Relaxed structures: PbBi2Te4 on GeSe

In the stack, the two sheets are strained by up to about 3% to share a cell.

The stack (Bi20Ge20Pb10Se20Te40), relaxed in r2SCAN+rVV10:
110
Lattice="11.8021 0 0 -6.2283 14.5533 0 0 0 31.2646" pbc="T T F"
Ge 4.149 8.552 6.946
Ge 0.55 11.45 6.937
Ge -0.441 2.724 7.004
Ge 5.457 2.741 6.996
Ge 1.858 5.633 6.959
Ge 7.76 5.645 7.013
Se 4.371 6.012 7.044
Ge -1.756 8.552 6.985
Ge 6.438 11.45 6.983
Ge -3.065 14.371 7.001
Ge 2.847 14.363 6.961
Se 5.673 0.202 7.108
Se 2.073 3.095 7.098
Se 7.974 3.108 7.113
Se 0.757 8.921 7.146
Se 6.661 8.919 7.124
Se 3.058 11.833 7.146
Se 11.582 0.191 7.164
Se -1.532 6.016 7.166
Se -2.853 11.835 7.162
Se 8.631 0.186 9.419
Se 1.444 5.999 9.443
Se 3.722 8.898 9.418
Se 0.121 11.827 9.389
Se 2.743 0.193 9.481
Se -0.871 3.094 9.482
Se 5.044 3.094 9.474
Ge 4.797 5.641 9.541
Se 7.326 6.005 9.489
Se -2.179 8.919 9.457
Se 6.008 11.819 9.464
Ge 2.519 2.737 9.571
Ge 8.404 2.724 9.585
Ge -1.074 5.632 9.64
Ge 1.209 8.542 9.623
Ge 7.099 8.551 9.616
Ge 3.493 11.436 9.631
Ge -2.391 11.453 9.628
Ge -6.004 14.362 9.64
Ge -0.11 14.361 9.567
Te 5.427 1.102 12.925
Te 1.263 2.545 12.927
Te 8.912 4.021 12.923
Te 4.745 5.459 12.945
Te 0.561 6.938 12.939
Te 8.21 8.377 12.947
Te -4.267 12.751 12.926
Te 3.388 14.189 12.943
Te 4.057 9.857 12.952
Te -0.119 11.277 12.959
Bi 0.321 0.157 14.616
Bi 7.955 1.615 14.602
Bi 3.786 3.056 14.617
Bi -0.379 4.522 14.607
Bi 7.27 5.98 14.621
Bi 3.099 7.441 14.616
Bi -1.058 8.894 14.625
Bi 6.585 10.361 14.612
Bi 2.428 11.813 14.631
Bi -1.752 13.26 14.609
Te 10.496 2.108 16.643
Te 6.336 3.555 16.641
Te 2.172 5.022 16.642
Te 5.644 7.923 16.637
Te 1.483 9.376 16.645
Te 4.956 12.29 16.647
Te 0.797 13.756 16.647
Te 2.865 0.653 16.653
Te -1.996 6.461 16.652
Te -2.681 10.84 16.651
Pb 5.402 1.14 18.6
Pb 1.238 2.595 18.6
Pb 8.878 4.051 18.6
Pb 4.712 5.504 18.601
Pb 0.551 6.959 18.602
Pb 8.19 8.417 18.603
Pb 4.027 9.872 18.605
Pb -0.14 11.33 18.604
Pb -4.298 12.782 18.605
Pb 3.334 14.24 18.603
Te 0.308 0.177 20.556
Te 7.945 1.63 20.56
Te 3.781 3.087 20.558
Te -0.381 4.542 20.558
Te 7.255 5.997 20.558
Te 3.093 7.452 20.555
Te -1.072 8.909 20.555
Te 6.567 10.364 20.555
Te 2.406 11.818 20.554
Te -1.759 13.272 20.556
Bi 2.847 0.664 22.587
Bi 10.486 2.118 22.585
Bi 6.324 3.574 22.587
Bi 2.16 5.029 22.587
Bi -2.003 6.483 22.587
Bi 5.636 7.939 22.587
Bi 1.472 9.395 22.588
Bi -2.69 10.85 22.588
Bi 4.947 12.306 22.588
Bi 0.785 13.764 22.587
Te 5.375 1.176 24.254
Te 1.211 2.633 24.254
Te 8.85 4.088 24.254
Te 4.687 5.544 24.254
Te 0.522 7 24.254
Te 8.161 8.453 24.254
Te 3.997 9.91 24.254
Te -0.166 11.364 24.253
Te -4.329 12.82 24.254
Te 3.309 14.276 24.255
